Relaxed structures from a DFT study of an adlayer of Cp on Si-terminated TiSi(210) (axes b < c < a)

They can include metastable forms and reference structures, such as a clean host or a free molecule. Learned potentials proposed many of the starting structures, and made any amorphous part.

A slab (45 C, 45 H, 64 Si and 64 Ti atoms), relaxed in rev-vdW-DF2 with the first 72 atoms held:
218
Lattice="13.9654 0 0 -0.3216 13.9617 0 0 0 27.5" pbc="T T F"
Si 6.966 1.031 6
Si 13.211 1.752 6
Si 3.394 4.522 6
Si 9.639 5.242 6
Si -0.178 8.012 6
Si 6.067 8.733 6
Si 10.216 11.503 6
Si 2.496 12.223 6
Ti 4.547 0.161 6.142
Ti 8.825 2.804 6.142
Ti 0.975 3.652 6.142
Ti 5.253 6.295 6.142
Ti 11.369 7.142 6.142
Ti 1.682 9.785 6.142
Ti 7.797 10.633 6.142
Ti 12.075 13.275 6.142
Ti 1.365 0.478 6.636
Ti 5.644 3.121 6.636
Ti 11.759 3.969 6.636
Ti 2.072 6.612 6.636
Ti 8.187 7.459 6.636
Ti 12.466 10.102 6.636
Ti 4.616 10.95 6.636
Ti 8.894 13.593 6.636
Si 10.945 1.531 6.778
Si 3.225 2.251 6.778
Si 7.373 5.021 6.778
Si 13.618 5.742 6.778
Si 3.802 8.511 6.778
Si 10.047 9.232 6.778
Si 0.23 12.002 6.778
Si 6.475 12.723 6.778
Si 1.505 2.589 8.426
Si 7.75 3.309 8.426
Si 11.899 6.079 8.426
Si 4.179 6.8 8.426
Si 8.327 9.57 8.426
Si 0.607 10.29 8.426
Si 4.755 13.06 8.426
Si 11.001 13.781 8.426
Ti 6.936 0.871 8.568
Ti 13.052 1.719 8.568
Ti 3.365 4.362 8.568
Ti 9.48 5.209 8.568
Ti 13.758 7.852 8.568
Ti 5.908 8.7 8.568
Ti 10.186 11.343 8.568
Ti 2.336 12.19 8.568
Ti 3.755 1.188 9.062
Ti 9.87 2.036 9.062
Ti 0.183 4.679 9.062
Ti 6.298 5.526 9.062
Ti 10.577 8.169 9.062
Ti 2.727 9.017 9.062
Ti 7.005 11.66 9.062
Ti 13.12 12.507 9.062
Si 1.336 0.318 9.204
Si 5.484 3.088 9.204
Si 11.73 3.809 9.204
Si 1.913 6.579 9.204
Si 8.158 7.299 9.204
Si 12.306 10.069 9.204
Si 4.586 10.79 9.204
Si 8.735 13.559 9.204
Si 13.582 0.656 10.852
Si 5.862 1.377 10.852
Si 10.01 4.146 10.852
Si 2.29 4.867 10.852
Si 6.438 7.637 10.852
Si 12.683 8.357 10.852
Si 2.866 11.127 10.852
Si 9.112 11.848 10.852
Ti 1.452 2.445 11.015
Ti 7.611 3.251 11.017
Ti 11.841 5.942 11.007
Ti 4.052 6.726 11.037
Ti 8.253 9.43 11.036
Ti 0.459 10.237 11.024
Ti 4.673 12.937 11.035
Ti 10.859 13.715 11.027
Ti 8.768 6.293 11.349
Ti 8.006 0.133 11.446
Ti 12.291 2.758 11.438
Ti 4.461 3.661 11.404
Ti 5.138 9.739 11.445
Ti 0.847 7.107 11.465
Ti 1.574 13.237 11.48
Ti 11.241 10.592 11.576
Si 9.87 1.865 11.664
Si 0.026 4.667 11.668
Si 10.413 8.178 11.719
Si 2.717 8.854 11.676
Si 6.824 11.688 11.728
Si 13.105 12.348 11.691
Si 3.594 1.228 11.774
Si 6.34 5.367 11.762
Ti 10.036 3.96 13.308
Ti 2.146 4.887 13.337
Ti 2.84 11.016 13.348
Ti 13.565 0.533 13.352
Ti 5.739 1.355 13.388
Si 8.196 2.143 13.382
Si 0.38 3.014 13.439
Si 10.726 6.459 13.421
Ti 6.423 7.512 13.371
Ti 12.534 8.364 13.383
Si 1.052 9.159 13.433
Si 7.165 10.042 13.438
Ti 8.977 11.847 13.363
Si 4.634 5.612 13.548
Si 11.422 12.666 13.464
Si 3.616 13.502 13.544
Si 8.343 5.79 13.704
Si 4.103 3.286 13.881
Si 12.097 2.699 13.996
Ti 12.842 5.214 14.008
Ti 3.285 7.7 14.043
Si 4.915 9.644 14.03
Ti -0.228 11.244 14.024
Si 7.583 13.828 14.036
Ti 10.377 0.797 14.094
Si 0.763 6.921 14.062
Ti 9.14 8.5 14.144
Si 1.371 13.157 14.103
Ti 6.704 3.995 14.374
Si 11.035 10.388 14.484
Ti 5.633 12.153 14.514
Ti 2.232 1.687 14.635
H 6.705 6.961 15.543
C 7.64 7.533 15.662
H 10.082 2.189 15.786
H 13.226 10.286 15.809
H 5.452 1.727 15.89
H 13.752 4.893 15.917
H 12.528 1.191 16.012
H 8.094 1.748 15.966
H 9.251 5.954 16.006
C 8.949 6.993 15.954
H 3.079 8.48 16
C 7.685 8.904 16
H 6.84 9.57 15.969
C 6.061 2.605 16.081
C 7.47 2.609 16.148
H 11.954 12.016 16.137
H 1.206 8.697 16.242
C 0.225 10.696 16.186
H 9.492 12.831 16.204
H 4.584 0.258 16.335
H 13.842 2.992 16.265
C 12.79 5.351 16.255
C 3.457 7.469 16.295
C 11.161 11.267 16.323
H 3.136 11.786 16.308
C 10.341 1.33 16.442
C 0.81 2.466 16.414
C 5.6 3.915 16.437
C 9.777 8.058 16.367
C 8.981 9.229 16.404
C 4.199 12.008 16.387
C 4.801 13.291 16.423
H 0.151 0.336 16.452
C 0.942 1.067 16.527
C 7.902 3.9 16.504
C 2.082 3.049 16.611
H 2.309 4.113 16.616
H 4.579 4.259 16.572
C 5.224 11.055 16.607
C 6.191 13.133 16.647
C 11.727 1.034 16.72
H 8.939 4.183 16.681
C 6.746 4.701 16.691
H 1.517 6.365 16.71
H 10.813 7.959 16.665
C 1.135 9.688 16.669
H 9.258 10.213 16.737
C 6.456 11.749 16.747
C 2.291 0.768 16.834
H 11.581 3.493 16.757
H 13.584 7.404 16.818
H 5.044 9.996 16.768
C 9.993 12.069 16.799
H 6.924 13.92 16.793
C 2.996 1.995 16.888
H 7.435 11.328 16.946
C 11.814 4.534 16.966
C 2.547 6.564 16.991
C 12.896 6.587 17.021
H 5.519 8.132 16.969
H 6.719 5.72 17.053
C 4.651 7.502 17.129
H 2.34 13.738 17.063
H 4.022 2.126 17.205
C 0.285 11.771 17.156
H 13.589 12.63 17.2
C 11.522 10.444 17.524
H 12.324 9.711 17.569
C 9.664 1.187 17.715
C 1.776 10.155 17.8
H 8.621 1.401 17.928
C 11.307 5.275 18.017
C 11.861 0.656 18.05
C 3.189 6.035 18.09
C 11.988 6.535 18.061
C 1.256 11.46 18.093
C 9.78 11.808 18.12
C 4.494 6.629 18.183
H 2.531 9.618 18.375
H 12.783 0.354 18.546
C 10.721 10.8 18.564
C 10.587 0.78 18.667
H 10.545 4.938 18.721
H 9.024 12.278 18.745
H 2.773 5.306 18.785
H 11.813 7.324 18.793
H 1.554 12.088 18.933
H 5.229 6.422 18.961
H 10.774 10.392 19.573
H 10.369 0.577 19.715

A slab (64 Si and 64 Ti atoms), relaxed in rev-vdW-DF2 with the first 72 atoms held:
128
Lattice="13.9654 0 0 -0.3216 13.9617 0 0 0 27.5" pbc="T T F"
Si 6.966 1.031 6
Si 13.211 1.752 6
Si 3.394 4.522 6
Si 9.639 5.242 6
Si -0.178 8.012 6
Si 6.067 8.733 6
Si 10.216 11.503 6
Si 2.496 12.223 6
Ti 4.547 0.161 6.142
Ti 8.825 2.804 6.142
Ti 0.975 3.652 6.142
Ti 5.253 6.295 6.142
Ti 11.369 7.142 6.142
Ti 1.682 9.785 6.142
Ti 7.797 10.633 6.142
Ti 12.075 13.275 6.142
Ti 1.365 0.478 6.636
Ti 5.644 3.121 6.636
Ti 11.759 3.969 6.636
Ti 2.072 6.612 6.636
Ti 8.187 7.459 6.636
Ti 12.466 10.102 6.636
Ti 4.616 10.95 6.636
Ti 8.894 13.593 6.636
Si 10.945 1.531 6.778
Si 3.225 2.251 6.778
Si 7.373 5.021 6.778
Si 13.618 5.742 6.778
Si 3.802 8.511 6.778
Si 10.047 9.232 6.778
Si 0.23 12.002 6.778
Si 6.475 12.723 6.778
Si 1.505 2.589 8.426
Si 7.75 3.309 8.426
Si 11.899 6.079 8.426
Si 4.179 6.8 8.426
Si 8.327 9.57 8.426
Si 0.607 10.29 8.426
Si 4.755 13.06 8.426
Si 11.001 13.781 8.426
Ti 6.936 0.871 8.568
Ti 13.052 1.719 8.568
Ti 3.365 4.362 8.568
Ti 9.48 5.209 8.568
Ti 13.758 7.852 8.568
Ti 5.908 8.7 8.568
Ti 10.186 11.343 8.568
Ti 2.336 12.19 8.568
Ti 3.755 1.188 9.062
Ti 9.87 2.036 9.062
Ti 0.183 4.679 9.062
Ti 6.298 5.526 9.062
Ti 10.577 8.169 9.062
Ti 2.727 9.017 9.062
Ti 7.005 11.66 9.062
Ti 13.12 12.507 9.062
Si 1.336 0.318 9.204
Si 5.484 3.088 9.204
Si 11.73 3.809 9.204
Si 1.913 6.579 9.204
Si 8.158 7.299 9.204
Si 12.306 10.069 9.204
Si 4.586 10.79 9.204
Si 8.735 13.559 9.204
Si 13.582 0.656 10.852
Si 5.862 1.377 10.852
Si 10.01 4.146 10.852
Si 2.29 4.867 10.852
Si 6.438 7.637 10.852
Si 12.683 8.357 10.852
Si 2.866 11.127 10.852
Si 9.112 11.848 10.852
Ti 1.481 2.415 11.04
Ti 7.577 3.282 11.041
Ti 11.875 5.906 11.04
Ti 4.005 6.772 11.04
Ti 8.303 9.396 11.04
Ti 0.433 10.263 11.04
Ti 4.731 12.886 11.04
Ti 10.827 13.753 11.04
Ti 7.975 0.098 11.507
Ti 12.255 2.74 11.507
Ti 4.404 3.588 11.507
Ti 8.683 6.23 11.507
Ti 0.832 7.079 11.507
Ti 5.111 9.72 11.507
Ti 11.225 10.569 11.507
Ti 1.539 13.211 11.507
Si 3.632 1.11 11.628
Si 9.795 1.911 11.628
Si 0.06 4.601 11.628
Si 6.223 5.402 11.628
Si 10.453 8.091 11.628
Si 2.651 8.892 11.628
Si 6.882 11.582 11.628
Si 13.045 12.382 11.628
Ti 13.568 0.528 13.354
Ti 5.733 1.36 13.355
Ti 9.996 4.018 13.354
Ti 2.162 4.851 13.355
Ti 6.425 7.508 13.355
Ti 12.555 8.341 13.354
Ti 2.853 10.999 13.354
Ti 8.983 11.832 13.354
Si 8.183 2.191 13.528
Si 0.376 2.996 13.528
Si 4.612 5.681 13.528
Si 10.77 6.487 13.528
Si 1.04 9.171 13.528
Si 7.198 9.977 13.528
Si 11.434 12.662 13.528
Si 3.626 13.467 13.528
Ti 10.428 0.822 13.77
Ti 2.528 1.718 13.77
Ti 6.857 4.312 13.77
Ti 12.921 5.208 13.77
Ti 3.284 7.802 13.77
Ti 9.35 8.7 13.77
Ti 13.678 11.293 13.77
Ti 5.778 12.19 13.77
Si 12.07 2.718 14.183
Si 4.386 3.404 14.183
Si 8.498 6.208 14.183
Si 0.814 6.894 14.183
Si 4.926 9.699 14.183
Si 11.208 10.384 14.183
Si 1.355 13.19 14.183
Si 7.636 13.875 14.183
